Relaxed structures: Mg2PdO4

In Mg2PdO4, every Mg atom was replaced by Ca or Ba. Each began in the structure of Mg2PdO4, and the atoms and the lattice relaxed within its symmetry.

Mg2PdO4 (Cmmm), relaxed in vdW-DF3-opt2 (Quantum ESPRESSO):
{"group": "Cmmm", "cell": {"a": 5.969, "b": 8.525, "c": 3.022}, "sites": [["Mg", "4e", 0.25, 0.25, 0], ["O", "4g", 0.2248, 0.5, 0], ["O", "4j", 0, 0.2621, 0.5], ["Pd", "2c", 0, 0.5, 0.5]]}

Mg2PdO4 (Cmmm), relaxed in LDA (SIESTA):
{"group": "Cmmm", "cell": {"a": 5.911, "b": 8.445, "c": 2.985}, "sites": [["Mg", "4e", 0.25, 0.25, 0], ["O", "4g", 0.2217, 0.5, 0], ["O", "4j", 0, 0.2641, 0.5], ["Pd", "2c", 0, 0.5, 0.5]]}

Ca2PdO4 (Cmmm), relaxed in r2SCAN (VASP):
{"group": "Cmmm", "cell": {"a": 6.807, "b": 9.222, "c": 3.208}, "sites": [["Ca", "4e", 0.25, 0.25, 0], ["O", "4g", 0.1884, 0.5, 0], ["O", "4j", 0, 0.2775, 0.5], ["Pd", "2c", 0, 0.5, 0.5]]}

Ca2PdO4 (Cmmm), relaxed in vdW-DF3-opt2 (Quantum ESPRESSO):
{"group": "Cmmm", "cell": {"a": 6.761, "b": 9.201, "c": 3.219}, "sites": [["Ca", "4e", 0.25, 0.25, 0], ["O", "4g", 0.1917, 0.5, 0], ["O", "4j", 0, 0.275, 0.5], ["Pd", "2c", 0, 0.5, 0.5]]}

Ca2PdO4 (Cmmm), relaxed in LDA (SIESTA):
{"group": "Cmmm", "cell": {"a": 6.67, "b": 9.078, "c": 3.169}, "sites": [["Ca", "4e", 0.25, 0.25, 0], ["O", "4g", 0.1893, 0.5, 0], ["O", "4j", 0, 0.2767, 0.5], ["Pd", "2c", 0, 0.5, 0.5]]}

Ba2PdO4 (Cmmm), relaxed in PBEsol (Quantum ESPRESSO):
{"group": "Cmmm", "cell": {"a": 7.942, "b": 9.993, "c": 3.398}, "sites": [["Ba", "4e", 0.25, 0.25, 0], ["O", "4g", 0.1558, 0.5, 0], ["O", "4j", 0, 0.2926, 0.5], ["Pd", "2c", 0, 0.5, 0.5]]}

Ba2PdO4 (Cmmm), relaxed in vdW-DF3-opt2 (Quantum ESPRESSO):
{"group": "Cmmm", "cell": {"a": 7.979, "b": 10.057, "c": 3.43}, "sites": [["Ba", "4e", 0.25, 0.25, 0], ["O", "4g", 0.1569, 0.5, 0], ["O", "4j", 0, 0.2919, 0.5], ["Pd", "2c", 0, 0.5, 0.5]]}

Ba2PdO4 (Cmmm), relaxed in LDA (SIESTA):
{"group": "Cmmm", "cell": {"a": 7.869, "b": 9.875, "c": 3.363}, "sites": [["Ba", "4e", 0.25, 0.25, 0], ["O", "4g", 0.1549, 0.5, 0], ["O", "4j", 0, 0.2928, 0.5], ["Pd", "2c", 0, 0.5, 0.5]]}
